Relaxed surfaces of NaO8Sr6 (P21/c)

Miller indices refer to the conventional cell with roughly a = 36.8 Å, b = 5.2 Å, c = 5.2 Å, beta = 91.0°. A slab's termination, or an adsorbate's site, needn't be the most stable one. Unless it was free, the lattice is the bulk crystal's, which may come from another functional.

A (10-1) slab (12 Na, 96 O and 72 Sr atoms, net moment 12 μB), relaxed in r2SCAN with the first 74 atoms held:
180
Lattice="5.1682 0 0 0 36.9308 0 0 0 30.8184" pbc="T T F"
O 4.864 2.031 12.055
Na 2.571 1.982 12.351
Sr 0 22.767 12.381
O 2.584 22.767 12.381
O 0 20.208 12.689
Sr 2.584 20.208 12.689
O 3.014 36.598 12.832
O 0.43 1.26 12.855
Sr 0 17.649 12.997
O 2.584 17.649 12.997
O 0 15.09 13.305
Sr 2.584 15.09 13.306
Na 5.155 35.875 13.336
Sr 0 12.531 13.614
O 2.584 12.531 13.614
O 2.28 35.826 13.632
Sr 2.587 33.285 13.711
O 5.157 33.301 13.72
O 0.001 9.972 13.922
Sr 2.584 9.972 13.922
Sr 0 30.756 14.021
O 2.582 30.754 14.023
Sr 0 7.41 14.231
O 2.586 7.412 14.229
Sr 2.584 28.194 14.331
O 5.168 28.194 14.331
O 0.011 4.865 14.533
Sr 2.582 4.881 14.541
O 2.889 2.34 14.621
Sr 0 25.635 14.639
O 2.584 25.635 14.639
Na 0.013 2.291 14.917
O 0 23.076 14.947
Sr 2.584 23.076 14.947
Sr 0 20.517 15.255
O 2.584 20.517 15.255
O 2.154 1.568 15.421
O 4.738 36.906 15.398
O 0 17.958 15.563
Sr 2.584 17.958 15.563
Sr 0 15.399 15.871
O 2.584 15.399 15.871
Na 2.597 36.184 15.902
O 0 12.839 16.18
Sr 2.584 12.84 16.18
O 0.304 36.135 16.198
O 2.595 33.61 16.285
Sr 5.166 33.594 16.277
Sr 0 10.281 16.488
O 2.584 10.281 16.488
O 0.002 31.063 16.589
Sr 2.585 31.065 16.587
Sr 2.584 7.719 16.797
O 5.166 7.72 16.795
Sr 0 28.503 16.896
O 2.585 28.503 16.897
Sr 0.003 5.189 17.107
O 2.573 5.174 17.099
O 4.864 2.648 17.187
O 0 25.944 17.205
Sr 2.584 25.944 17.205
Na 2.571 2.6 17.483
Sr 0 23.385 17.513
O 2.584 23.385 17.513
O 0 20.826 17.821
Sr 2.584 20.826 17.821
O 3.014 0.284 17.963
O 0.43 1.877 17.987
Sr 0 18.267 18.129
O 2.584 18.267 18.129
O 0 15.708 18.437
Sr 2.584 15.708 18.437
Na 5.155 36.493 18.468
O 2.28 36.444 18.763
O 2.044 34.629 7.252
O 2.581 16.69 7.943
Sr 5.165 16.718 7.853
Na 5.056 34.754 8.089
Sr 2.58 14.322 8.252
O 5.164 14.371 8.293
O 2.7 35.148 8.3
Sr 5.162 11.832 8.547
O 2.577 11.804 8.611
Sr 2.577 32.527 8.708
Sr 2.574 9.31 8.844
O 5.148 32.563 8.773
O 2.946 1.817 8.855
O 5.157 9.318 8.91
O 2.577 30.069 9.013
Sr 5.163 30.078 8.957
Sr 5.15 6.779 9.147
O 2.566 6.774 9.227
Sr 2.581 27.548 9.249
O 5.165 27.548 9.317
Sr 2.551 4.296 9.514
Sr 5.166 25.023 9.55
Na 5.158 1.923 9.636
O 5.144 4.304 9.579
O 2.582 25.023 9.612
Sr 2.583 22.492 9.853
O 5.167 22.488 9.912
O 2.31 1.603 10.018
O 4.902 36.413 9.958
O 5.166 17.395 10.241
O 2.583 20.002 10.241
Sr 5.167 19.996 10.181
Sr 2.582 17.427 10.27
Na 2.595 36.15 10.406
O 2.581 14.74 10.748
Sr 5.166 14.774 10.769
O 0.36 35.638 10.858
O 5.164 12.203 11.037
Sr 2.58 12.198 11.075
O 2.587 32.899 11.167
Sr 5.166 32.996 11.182
O 2.577 9.631 11.356
Sr 5.162 9.646 11.375
Sr 2.583 30.409 11.49
O 5.167 30.425 11.468
Sr 2.575 7.104 11.689
O 5.157 7.093 11.667
O 2.583 27.855 11.763
Sr 5.167 27.868 11.782
O 2.565 4.518 11.997
Sr 5.158 4.583 12.023
Sr 2.583 25.319 12.088
O 5.167 25.313 12.059
Sr 5.168 13.156 18.731
O 2.583 13.162 18.759
Sr 2.574 33.892 18.796
O 5.149 33.957 18.821
Sr 2.583 10.607 19.036
O 5.167 10.62 19.055
Sr 5.159 31.371 19.129
O 2.573 31.381 19.152
Sr 5.167 8.066 19.328
O 2.583 8.049 19.351
Sr 2.578 28.829 19.443
O 5.162 28.844 19.462
Sr 2.582 5.479 19.636
O 0.003 5.576 19.652
Sr 5.164 26.277 19.743
O 2.58 26.271 19.782
O 2.944 2.837 19.96
Sr 2.581 23.701 20.05
O 5.165 23.735 20.071
Na 0.011 2.324 20.412
Sr 5.166 21.048 20.548
Sr 2.583 18.479 20.637
O 5.167 18.473 20.577
O 2.582 21.079 20.577
O 4.894 36.872 20.801
O 2.318 2.062 20.86
O 2.583 15.987 20.906
Sr 5.167 15.983 20.966
O 5.166 13.452 21.207
O 2.559 34.17 21.239
Na 2.574 36.552 21.182
Sr 2.582 13.452 21.269
Sr 5.135 34.179 21.304
O 2.58 10.927 21.501
Sr 5.165 10.927 21.569
O 5.151 31.701 21.591
Sr 2.566 31.696 21.672
O 5.161 8.406 21.805
Sr 2.579 8.397 21.861
O 2.573 29.156 21.908
O 2.564 5.912 22.045
Sr 5.158 29.165 21.974
O 0.362 36.658 21.963
Sr 5.162 5.947 22.111
O 5.161 26.671 22.208
Sr 2.578 26.643 22.271
O 0.115 3.326 22.519
O 2.58 24.104 22.525
Sr 5.164 24.153 22.566
Na 2.471 3.721 22.729
O 5.165 21.785 22.876
Sr 2.581 21.756 22.965
O 4.628 3.846 23.567

A (10-1) slab (12 Na, 96 O and 72 Sr atoms, net moment 12 μB), relaxed in r2SCAN with the first 88 atoms held:
180
Lattice="5.1682 0 0 0 36.9308 0 0 0 31.6252" pbc="T T F"
O 0 17.34 12.118
Sr 2.584 17.34 12.118
Sr 0 14.781 12.426
O 2.584 14.781 12.426
Na 2.597 35.566 12.456
O 0 12.222 12.734
Sr 2.584 12.222 12.734
O 2.595 32.992 12.84
Sr 5.166 32.977 12.832
O 0.304 35.518 12.752
Sr 0 9.663 13.042
O 2.584 9.663 13.042
O 0.002 30.446 13.144
Sr 2.585 30.447 13.142
O 5.166 7.103 13.35
Sr 2.584 7.101 13.352
Sr 0 27.885 13.451
O 2.585 27.885 13.451
O 4.864 2.031 13.741
Sr 0.003 4.572 13.662
O 2.573 4.556 13.653
O 0 25.327 13.759
Sr 2.584 25.326 13.759
Na 2.571 1.982 14.037
Sr 0 22.767 14.067
O 2.584 22.767 14.067
O 0 20.208 14.376
Sr 2.584 20.208 14.376
O 0.43 1.26 14.541
O 3.014 36.598 14.518
Sr 0 17.649 14.684
O 2.584 17.649 14.684
O 0 15.09 14.992
Sr 2.584 15.09 14.992
Na 5.155 35.875 15.022
Sr 0 12.531 15.3
O 2.584 12.531 15.3
O 2.28 35.826 15.318
Sr 2.587 33.285 15.398
O 5.157 33.301 15.406
O 0.001 9.972 15.608
Sr 2.584 9.972 15.608
Sr 0 30.756 15.707
O 2.582 30.754 15.71
Sr 0 7.41 15.918
O 2.586 7.412 15.915
Sr 2.584 28.194 16.017
O 5.168 28.194 16.017
O 0.011 4.865 16.219
Sr 2.582 4.881 16.228
O 2.889 2.34 16.307
Sr 0 25.635 16.325
O 2.584 25.635 16.325
Na 0.013 2.291 16.603
O 0 23.076 16.633
Sr 2.584 23.076 16.633
Sr 0 20.517 16.941
O 2.584 20.517 16.941
O 2.154 1.568 17.107
O 4.738 36.906 17.084
O 0 17.958 17.25
Sr 2.584 17.958 17.25
Sr 0 15.399 17.558
O 2.584 15.399 17.558
Na 2.597 36.184 17.588
O 0 12.839 17.866
Sr 2.584 12.84 17.866
O 0.304 36.135 17.884
O 2.595 33.61 17.972
Sr 5.166 33.594 17.963
Sr 0 10.281 18.174
O 2.584 10.281 18.174
O 0.002 31.063 18.276
Sr 2.585 31.065 18.273
Sr 2.584 7.719 18.484
O 5.166 7.72 18.481
Sr 0 28.503 18.583
O 2.585 28.503 18.583
Sr 0.003 5.189 18.793
O 2.573 5.174 18.785
O 4.864 2.648 18.873
O 0 25.944 18.891
Sr 2.584 25.944 18.891
Na 2.571 2.6 19.169
Sr 0 23.385 19.199
O 2.584 23.385 19.199
O 0 20.826 19.507
Sr 2.584 20.826 19.507
O 2.532 32.031 7.847
Sr 5.139 32.139 7.785
O 4.714 0.63 7.999
Sr 2.565 29.667 8.08
O 5.144 29.748 8.137
O 2.572 27.167 8.44
Sr 5.157 27.178 8.382
Sr 2.578 24.648 8.678
O 5.161 24.668 8.737
Na 2.515 0.28 8.798
O 2.951 34.949 8.948
O 2.58 22.12 9.039
Sr 5.164 22.114 8.981
O 0.176 0.417 9.138
Sr 2.582 19.573 9.283
O 5.166 19.578 9.345
Sr 5.167 17.025 9.595
O 2.583 17.03 9.652
Sr 2.583 14.471 9.904
O 5.167 14.484 9.961
Na 5.1 35.099 9.983
O 2.327 35.267 10.127
Sr 5.167 11.916 10.211
O 0 32.679 10.198
Sr 2.581 32.671 10.22
O 2.583 11.931 10.268
O 2.813 1.861 10.426
Sr 2.582 9.361 10.52
O 5.166 9.386 10.576
O 2.579 30.082 10.591
Sr 5.164 30.089 10.613
Sr 5.163 6.804 10.816
O 2.58 6.829 10.888
Sr 2.58 27.531 10.914
O 5.164 27.541 10.869
Na 5.109 1.835 11.217
Sr 2.572 4.302 11.183
O 5.162 4.336 11.237
O 2.581 24.982 11.184
Sr 5.165 24.981 11.211
Sr 2.582 22.433 11.514
O 5.166 22.436 11.483
O 2.316 1.631 11.657
O 2.583 19.885 11.788
Sr 5.167 19.886 11.82
O 4.775 36.365 11.963
O 0.393 1.801 19.662
Sr 0.001 18.28 19.805
O 2.585 18.281 19.837
O 2.853 36.535 19.968
O 0.002 15.73 20.142
Sr 2.586 15.733 20.111
Sr 0.003 13.185 20.414
O 2.587 13.184 20.441
O 0.007 33.83 20.388
Sr 2.596 33.864 20.442
Na 0.059 36.331 20.408
Sr 2.589 10.635 20.711
O 2.589 31.337 20.737
O 0.005 10.625 20.756
Sr 0.005 31.362 20.81
Sr 0.005 8.077 21.012
O 2.589 8.084 21.034
O 0.002 28.78 21.049
Sr 2.586 28.805 21.105
O 2.355 36.305 21.199
O 0 5.487 21.427
Sr 2.587 5.495 21.405
Sr 0.001 26.25 21.414
O 2.585 26.235 21.357
O 2.842 2.899 21.498
Na 0.068 3.067 21.642
O 0.001 23.682 21.664
Sr 2.585 23.695 21.721
Sr 0.001 21.141 22.03
O 2.585 21.136 21.974
O 0.002 18.588 22.28
Sr 2.586 18.593 22.342
O 4.992 0.818 22.488
O 2.588 16.046 22.586
Sr 0.004 16.052 22.644
O 2.218 3.217 22.677
Na 2.653 0.956 22.827
O 0.007 13.498 22.888
Sr 2.591 13.518 22.947
Sr 0.011 10.988 23.243
O 2.597 10.999 23.185
O 0.024 8.418 23.488
Sr 2.603 8.499 23.545
O 0.454 0.606 23.627
Sr 0.029 6.027 23.84
O 2.637 6.135 23.779
